Relaxed structures: Fm-3m MgS(100) on F-43m ZnS(100)

2 cells of MgS(100) on 2 of ZnS(100), with [010] along [001]; the film is strained by +3.7% and +3.7% in the plane and −1.8% along its normal. The learned potential PET-MAD placed the film on the substrate, for up to three pairs of terminations. DFT then relaxed up to 6 Å on each side of the interface, with the rest of the substrate held and the rest of the film rigid, and the same atoms of each slab alone.

The interface (14 Mg, 28 S and 14 Zn atoms), relaxed in r2SCAN+rVV10:
56
Lattice="3.7975 3.7975 0 -3.7975 3.7975 0 0 0 48" pbc="T T F"
Zn 1.893 1.901 6.882
S -0.215 1.901 7.082
S 0.205 5.699 7.078
Zn -0.002 0.001 8.469
Zn -0.002 3.801 8.469
S -1.901 3.815 9.821
S 1.896 3.783 9.819
Zn -1.898 1.899 11.159
Zn 1.899 1.901 11.181
S 0 1.899 12.503
S 0 5.696 12.503
Zn 0 0 13.845
Zn 0 3.797 13.845
S -1.899 3.798 15.188
S 1.899 3.797 15.188
Zn -1.899 1.899 16.531
Zn 1.899 1.899 16.531
S 0 1.899 17.873
S 0 5.696 17.873
Zn -3.795 3.797 19.218
Zn 0.003 3.797 19.205
S -1.885 3.794 20.552
S 1.891 3.794 20.553
Zn -1.894 1.896 21.9
Zn -1.894 5.692 21.9
S 0.005 1.727 23.235
S 0.005 5.859 23.235
Zn 0.009 3.793 24.017
Mg 0.002 1.648 25.83
S -1.8 3.793 25.814
S 1.808 3.792 25.814
Mg 0.003 5.937 25.83
Mg -1.825 3.794 28.347
Mg 1.83 3.794 28.348
S 0.003 1.851 28.354
S 0.003 5.736 28.354
Mg 0.002 1.896 30.899
S -1.897 3.795 30.899
S 1.901 3.795 30.899
Mg 0.002 5.694 30.899
S 0.002 1.896 33.442
Mg -1.897 3.795 33.442
Mg 1.901 3.795 33.442
S 0.002 5.694 33.442
Mg 0.002 1.896 35.985
S -1.897 3.795 35.985
S 1.901 3.795 35.985
Mg 0.002 5.694 35.985
S 0.001 1.893 38.502
S 0.001 5.69 38.502
Mg -1.893 3.797 38.571
Mg 1.904 3.797 38.571
Mg 0.001 1.898 40.966
Mg 0.001 5.696 40.966
S -1.898 3.792 41.14
S 1.9 3.792 41.14

The strained slab of Fm-3m MgS(100) alone (14 Mg and 14 S atoms), relaxed in r2SCAN+rVV10:
28
Lattice="3.7975 3.7975 0 -3.7975 3.7975 0 0 0 28.8" pbc="T T F"
S -1.898 3.794 6.702
S 1.899 3.794 6.702
Mg -0.001 1.899 6.876
Mg -0.001 5.697 6.876
S 0.002 1.896 9.34
Mg -1.897 3.797 9.272
Mg 1.9 3.797 9.272
S 0.001 5.694 9.34
Mg 0.002 1.899 11.857
S -1.897 3.798 11.857
S 1.901 3.798 11.857
Mg 0.002 5.697 11.857
S 0.002 1.899 14.4
Mg -1.897 3.798 14.4
Mg 1.901 3.798 14.4
S 0.002 5.697 14.4
Mg 0.002 1.899 16.943
S -1.897 3.798 16.943
S 1.901 3.798 16.943
Mg 0.002 5.697 16.943
S 0.001 1.896 19.46
Mg -1.893 3.8 19.528
Mg 1.904 3.8 19.528
S 0.001 5.693 19.46
Mg 0.001 1.901 21.924
Mg 0.001 5.699 21.924
S -1.898 3.795 22.098
S 1.9 3.795 22.098

The interface (14 Mg, 28 S and 14 Zn atoms), relaxed in r2SCAN+rVV10:
56
Lattice="3.7975 3.7975 0 -3.7975 3.7975 0 0 0 50.4" pbc="T T F"
S -0.004 1.899 6.654
Zn -0.004 0.452 8.263
Zn -0.002 3.349 8.262
S -1.901 3.801 9.525
S 1.893 3.801 9.527
Zn -1.876 5.699 10.879
Zn 1.87 5.699 10.881
S -0.003 1.899 12.207
S -0.003 5.697 12.236
Zn 0 0 13.562
Zn 0 3.797 13.562
S -1.899 3.798 14.905
S 1.899 3.797 14.905
Zn -1.899 1.899 16.247
Zn 1.899 1.899 16.247
S 0 1.899 17.59
S 0 5.696 17.59
Zn 0 0 18.933
Zn 0 3.797 18.933
S -1.899 3.812 20.286
S 1.899 3.785 20.269
Zn 1.899 5.681 21.589
Zn 1.899 1.923 21.651
S -0.028 1.851 22.976
S 0.028 5.649 22.976
Zn -3.379 3.696 24.269
Zn -0.419 3.696 24.268
S -1.898 4.263 25.763
S -0.014 1.807 28.327
S 0.014 5.604 28.327
Mg -1.899 3.663 28.416
Mg 1.899 3.69 28.53
Mg -0.003 1.8 30.9
S -1.899 3.705 30.94
Mg 0.002 5.598 30.9
S 1.898 3.697 30.97
S 0 1.801 33.484
Mg -1.899 3.699 33.484
Mg 1.899 3.699 33.484
S 0 5.598 33.484
Mg 0 1.801 36.027
S -1.899 3.699 36.027
S 1.899 3.699 36.027
Mg 0 5.598 36.027
S 0 1.801 38.57
Mg -1.899 3.699 38.57
Mg 1.899 3.699 38.57
S 0 5.598 38.57
S -1.9 3.696 41.087
S 1.897 3.696 41.087
Mg 0.003 1.802 41.155
Mg 0.003 5.6 41.155
Mg -1.9 3.701 43.551
Mg 1.897 3.701 43.551
S -0.001 1.797 43.725
S -0.001 5.595 43.725
